Relaxed point defects in Tl12Ru12O41 (I-4m2)

Each is one defect in a periodic cell, named by the atoms that it adds and removes. Nearby atoms may have rearranged, and its site needn't be the most stable one. Unless it was free, the lattice is the bulk crystal's, which may come from another functional.

One O vacancy (O81Ru24Tl24), relaxed in r2SCAN:
129
Lattice="-7.2231 -7.2231 0 -7.2334 7.2334 0 18.0835 -18.0835 -15.3856" pbc="T T T"
O 13.124 -20.346 -15.381
O 15.815 -15.816 -15.381
O 10.858 -21.693 -14.719
O 10.853 -14.464 -14.743
Tl 5.348 -18.075 -14.156
Tl 9.134 -18.077 -14.156
Tl 12.578 -18.083 -14.151
Tl 9.128 -10.845 -14.151
Ru 9.05 -21.693 -14.092
Ru 5.432 -14.458 -14.092
Ru 9.048 -14.468 -14.101
Ru 12.657 -14.46 -14.101
O 7.242 -21.686 -13.291
O 7.24 -14.466 -13.291
O 9.403 -20.245 -12.799
O 2.195 -15.865 -12.794
O 5.079 -15.907 -12.799
O 12.297 -15.893 -12.793
O 9.445 -15.843 -12.789
O 5.054 -13.053 -12.794
O 12.26 -13.085 -12.789
O 9.409 -13.036 -12.793
O 7.241 -18.076 -12.732
O 7.236 -10.847 -12.718
O 10.859 -10.861 -12.169
O 3.613 -10.834 -12.168
Tl 7.276 -19.881 -11.553
Tl 7.206 -16.27 -11.553
Tl 7.271 -12.665 -11.562
Tl 7.201 -9.031 -11.562
Ru 3.618 -16.27 -11.531
Ru 10.851 -12.665 -11.531
Ru 3.63 -12.648 -11.531
Ru 3.621 -9.03 -11.531
O 3.624 -14.459 -10.873
O 3.619 -7.231 -10.731
O 7.254 -14.463 -10.315
O 5.028 -12.234 -10.254
O 9.444 -9.462 -10.254
O 7.217 -7.233 -10.315
O 5.05 -16.65 -10.24
O 9.394 -12.352 -10.234
O 2.198 -12.269 -10.241
O 2.171 -9.37 -10.237
O 5.078 -9.344 -10.234
O 5.068 -5.092 -10.236
O 0.007 -10.842 -9.752
O 7.236 -10.848 -9.732
Ru -1.796 -10.854 -8.976
Ru 9.04 -10.861 -8.976
Ru 1.811 -10.831 -8.976
Ru 5.431 -10.835 -8.976
Tl 1.81 -7.234 -8.996
Tl 5.428 -7.228 -8.996
Tl 1.919 -14.464 -8.904
Tl 5.33 -14.455 -8.904
O 3.62 -10.804 -8.275
O 3.618 -3.658 -8.275
O -1.474 -12.324 -7.693
O 1.323 -12.158 -7.693
O 5.864 -12.219 -7.693
O -1.308 -9.527 -7.693
O 8.607 -9.477 -7.693
O 1.489 -9.361 -7.693
O 5.782 -9.394 -7.693
O 3.619 -7.231 -7.693
O 1.456 -5.068 -7.693
O 0.046 -7.23 -7.11
O 7.192 -7.232 -7.111
Tl -3.614 -8.931 -6.482
Tl -3.605 -5.52 -6.482
Ru -0.004 -12.646 -6.41
Ru 0.019 -9.039 -6.41
Tl 3.616 -9.04 -6.389
Ru 0.015 -5.419 -6.409
Tl 3.622 -5.422 -6.389
Ru -0.011 -1.81 -6.409
O 0.002 -3.614 -5.653
O 0.008 -10.843 -5.634
O 1.507 -5.773 -5.151
O -1.502 -1.456 -5.152
O -1.419 -8.652 -5.145
O 1.48 -8.68 -5.149
O -5.8 -5.8 -5.145
O -1.383 -5.822 -5.131
O 5.759 -5.782 -5.149
O -3.613 -3.596 -5.071
O 3.618 -3.633 -5.07
O 1.388 -1.406 -5.131
O 3.619 -7.231 -4.654
O -3.609 -7.226 -4.513
Ru -5.42 -7.232 -3.854
Ru -1.798 -7.22 -3.854
Ru 1.82 -7.229 -3.854
Ru -1.815 0.001 -3.855
Tl -1.798 -10.807 -3.833
Tl -5.42 -3.644 -3.833
Tl -1.815 -3.579 -3.823
Tl 1.82 -3.649 -3.823
O 0.016 -7.237 -3.217
O -0.011 0.009 -3.217
O -7.226 -3.609 -2.654
O 0.003 -3.614 -2.668
O -5.015 -8.655 -2.591
O -5.057 -5.771 -2.587
O -2.203 -5.797 -2.591
O -9.395 -1.447 -2.587
O -4.993 -1.405 -2.597
O -2.186 -1.442 -2.593
O -5.042 1.447 -2.593
O -2.235 1.41 -2.597
O -10.836 -3.608 -2.095
O -3.615 -3.61 -2.095
Ru -3.608 -5.418 -1.294
Ru -10.843 -1.8 -1.294
Ru -3.618 -1.802 -1.285
Ru -3.61 1.807 -1.285
Tl -7.225 -5.502 -1.23
Tl -7.227 -1.716 -1.23
Tl 0.005 -1.722 -1.235
Tl -7.233 1.728 -1.235
O -10.842 0.008 -0.666
O -3.614 0.003 -0.643
O -5.008 -5.008 0
O -9.443 -2.21 0
O -2.216 -2.216 0
O -5.012 2.222 0
O -9.496 2.274 -0.005
O -4.966 4.965 -0.004
